Relaxed crystal structures

Co8Au (I4/mmm), relaxed in r2SCAN:
{"group": "I4/mmm", "cell": {"a": 7.639, "c": 3.572}, "sites": [["Co", "8h", 0.3229, 0.3229, 0], ["Co", "8i", 0.3415, 0, 0], ["Au", "2a", 0, 0, 0]]}

Li6Co7 (P6/m), relaxed in r2SCAN:
{"group": "P6/m", "cell": {"a": 8.799, "c": 2.404}, "sites": [["Co", "1a", 0, 0, 0], ["Co", "6k", 0.2896, 0.2127, 0.5], ["Li", "6j", 0.5244, 0.1443, 0]]}

Co10Te3 (P63/mmc), relaxed in r2SCAN:
{"group": "P6_3/mmc", "cell": {"a": 10.7, "c": 4.096}, "sites": [["Co", "2c", "1/3", "2/3", 0.25], ["Co", "6h", 0.4144, 0.8288, 0.75], ["Co", "12j", 0.0857, 0.4333, 0.25], ["Te", "6h", 0.1574, 0.3148, 0.75]]}

Co10Sb3 (P63/mmc), relaxed in r2SCAN:
{"group": "P6_3/mmc", "cell": {"a": 10.335, "c": 4.141}, "sites": [["Co", "2c", "1/3", "2/3", 0.25], ["Co", "6h", 0.4153, 0.8306, 0.75], ["Co", "12j", 0.089, 0.4306, 0.25], ["Sb", "6h", 0.1608, 0.3216, 0.75]]}

Co10As3 (P63/mmc), relaxed in r2SCAN:
{"group": "P6_3/mmc", "cell": {"a": 10.07, "c": 4.047}, "sites": [["Co", "2c", "1/3", "2/3", 0.25], ["Co", "6h", 0.4162, 0.8324, 0.75], ["Co", "12j", 0.0864, 0.4212, 0.25], ["As", "6h", 0.1712, 0.3424, 0.75]]}

KCo20As6 (P-3m1), relaxed in r2SCAN:
{"group": "P-3m1", "cell": {"a": 10.144, "c": 4.061}, "sites": [["K", "1a", 0, 0, 0], ["Co", "2d", "1/3", "2/3", 0.2459], ["Co", "6i", 0.4162, 0.5838, 0.7463], ["Co", "12j", 0.0866, 0.4225, 0.2464], ["As", "6i", 0.1746, 0.8254, 0.7436]]}

CsCo20As6 (P-3m1), relaxed in r2SCAN:
{"group": "P-3m1", "cell": {"a": 10.284, "c": 4.031}, "sites": [["Cs", "1a", 0, 0, 0], ["Co", "2d", "1/3", "2/3", 0.2505], ["Co", "6i", 0.4157, 0.5843, 0.7494], ["Co", "12j", 0.0857, 0.4238, 0.2488], ["As", "6i", 0.1788, 0.8212, 0.7445]]}

CsFe6Co14As6 (P-3m1), relaxed in r2SCAN:
{"group": "P-3m1", "cell": {"a": 10.428, "c": 4.016}, "sites": [["Cs", "1a", 0, 0, 0], ["Co", "2d", "1/3", "2/3", 0.2467], ["Fe", "6i", 0.4186, 0.5814, 0.7459], ["Co", "12j", 0.0861, 0.4225, 0.246], ["As", "6i", 0.175, 0.825, 0.7419]]}

CsCo20Ge6 (P-3m1), relaxed in r2SCAN:
{"group": "P-3m1", "cell": {"a": 10.241, "c": 4.021}, "sites": [["Cs", "1a", 0, 0, 0], ["Co", "2d", "1/3", "2/3", 0.2481], ["Co", "6i", 0.4151, 0.5849, 0.7474], ["Co", "12j", 0.0827, 0.4218, 0.2468], ["Ge", "6i", 0.1772, 0.8228, 0.7428]]}

CsCo20As6 (Cmmm), relaxed in r2SCAN:
{"group": "Cmmm", "cell": {"a": 3.577, "b": 56.305, "c": 3.574}, "sites": [["Cs", "2a", 0, 0, 0], ["As", "4j", 0, 0.4545, 0.5], ["As", "4i", 0, 0.0974, 0], ["As", "4j", 0, 0.3541, 0.5], ["Co", "4j", 0, 0.0714, 0.5], ["Co", "4i", 0, 0.4286, 0], ["Co", "4j", 0, 0.3945, 0.5], ["Co", "4i", 0, 0.1388, 0], ["Co", "4j", 0, 0.1748, 0.5], ["Co", "4i", 0, 0.3251, 0], ["Co", "4i", 0, 0.2042, 0], ["Co", "4j", 0, 0.2957, 0.5], ["Co", "4j", 0, 0.2349, 0.5], ["Co", "4i", 0, 0.2651, 0]]}

CsCo20As6 (Cm), relaxed in r2SCAN:
{"group": "Cm", "cell": {"a": 6.967, "b": 7.143, "c": 17.289, "beta": 95.78}, "sites": [["Cs", "2a", -0.0001, 0, -0.0005], ["As", "4b", 0.2904, 0.2499, 0.1615], ["Co", "2a", 0.3136, 0, 0.2553], ["Co", "2a", 0.8141, 0, 0.2553], ["Co", "4b", 0.0642, 0.2499, 0.2565], ["Co", "2a", 0.0879, 0, 0.3519], ["Co", "2a", 0.588, 0, 0.3514], ["Co", "4b", 0.3401, 0.2501, 0.3603], ["Co", "2a", 0.3637, 0, 0.4537], ["Co", "2a", 0.8633, 0, 0.454], ["Co", "4b", 0.1142, 0.2501, 0.4567], ["As", "2a", 0.1391, 0, 0.5537], ["As", "2a", 0.6379, 0, 0.5538], ["Co", "2a", 0.4135, 0, 0.6543], ["Co", "2a", 0.9135, 0, 0.6536], ["Co", "4b", 0.1617, 0.2499, 0.6465], ["Co", "2a", 0.1867, 0, 0.7476], ["Co", "2a", 0.6871, 0, 0.7475], ["Co", "4b", 0.4358, 0.2505, 0.7429], ["As", "4b", 0.2096, 0.2501, 0.8383]]}
